Relaxed point defects in Ca3CdZnAs2S2 (P21/m)

Each is one defect in a periodic cell, named by the atoms that it adds and removes. Nearby atoms may have rearranged, and its site needn't be the most stable one. Unless it was free, the lattice is the bulk crystal's, which may come from another functional.

One S vacancy (As16Ca24Cd8S15Zn8), relaxed in r2SCAN+rVV10:
71
Lattice="7.2161 -8.3254 -0.0009 7.2161 8.3254 -0.0009 12.025 0 13.5291" pbc="T T T"
Ca 9.045 -5.188 0.01
Ca 1.828 -1.056 0.011
Ca 9.031 -1.04 0.008
Ca 9.031 3.122 0.008
S 6.596 -5.208 1.563
S 10.239 -3.123 1.607
S 6.593 -1.04 1.577
S 13.812 -1.036 1.562
S 3.018 1.041 1.595
S 10.24 1.041 1.609
S 6.593 3.121 1.577
S 10.239 5.205 1.607
Ca 7.802 -3.122 3.141
Ca 7.802 1.041 3.141
Ca 15.018 1.041 3.13
Ca 7.802 5.203 3.141
Ca 11.438 -5.205 3.217
Ca 4.222 -1.039 3.217
Ca 11.439 -1.041 3.219
Ca 11.439 3.122 3.219
As 8.918 -5.204 4.888
As 8.92 -1.04 4.891
As 16.134 -1.04 4.887
As 8.92 3.121 4.891
As 12.73 -3.122 5.032
As 5.513 1.041 5.033
As 12.73 1.041 5.036
As 12.73 5.204 5.032
Zn 13.83 -5.203 5.847
Cd 10.235 -3.122 5.83
Zn 6.614 -1.041 5.848
Zn 13.829 -1.042 5.85
Cd 10.237 1.041 5.839
Cd 17.451 1.041 5.828
Zn 13.829 3.123 5.85
Cd 10.235 5.203 5.83
Cd 16.226 -5.21 7.7
Zn 12.63 -3.118 7.681
Cd 9.01 -1.035 7.701
Cd 16.219 -1.042 7.694
Zn 12.63 1.041 7.689
Zn 19.844 1.041 7.678
Cd 16.219 3.124 7.694
Zn 12.63 5.2 7.681
As 13.728 -5.203 8.491
As 13.727 -1.038 8.502
As 20.944 -1.041 8.49
As 13.727 3.119 8.502
As 17.538 -3.122 8.637
As 17.537 1.041 8.635
As 17.538 5.203 8.637
As 10.331 1.041 8.657
Ca 15.015 -3.119 10.312
Ca 15.039 1.041 10.304
Ca 22.235 1.041 10.312
Ca 15.015 5.2 10.312
Ca 18.647 -5.19 10.392
Ca 11.431 -1.054 10.392
Ca 18.656 -1.039 10.387
Ca 18.656 3.121 10.387
S 16.207 -5.199 11.919
S 16.22 -1.041 11.919
S 23.423 -1.045 11.918
S 16.22 3.123 11.919
S 19.861 -3.116 11.954
S 19.863 1.041 11.952
S 19.861 5.197 11.954
Ca 17.421 -3.123 13.517
Ca 17.421 1.041 13.517
Ca 24.609 1.041 13.522
Ca 17.421 5.204 13.517
